Relaxed structures: Cu10Sn3 with Pt on 2 of 20 Cu sites

The cell and atoms relaxed within their starting symmetry. The learned potential PET-MAD chose the sites of any additives.

The crystal (Cu18Pt2Sn6), relaxed in r2SCAN:
26
Lattice="7.3217 -0.005 0.027 -3.6651 6.3307 -0.0327 0.029 -0.0241 7.9575" pbc="T T T"
Cu -0.018 4.263 0.398
Cu 4.818 0.197 0.499
Pt 1.352 2.019 0.518
Cu 4.771 4.088 0.532
Cu 3.681 2.136 1.848
Sn 2.418 4.43 1.788
Sn -1.367 6.159 1.839
Sn -1.005 2.068 1.855
Pt 4.893 0.136 3.179
Cu 1.433 2.06 3.198
Cu 4.756 4.088 3.161
Cu -0.006 4.164 3.264
Cu -3.588 6.318 3.944
Cu 3.673 2.121 4.44
Cu -1.09 2.263 4.513
Cu 2.281 4.208 4.48
Cu -1.155 6.143 4.497
Sn 1.27 1.873 5.79
Cu 0.007 4.204 5.807
Sn 4.68 4.277 5.827
Sn 5.077 0.119 5.864
Cu -1.114 2.233 7.135
Cu 2.26 4.229 7.098
Cu -1.125 6.124 7.116
Cu 3.704 2.097 7.212
Cu 3.643 6.235 7.665
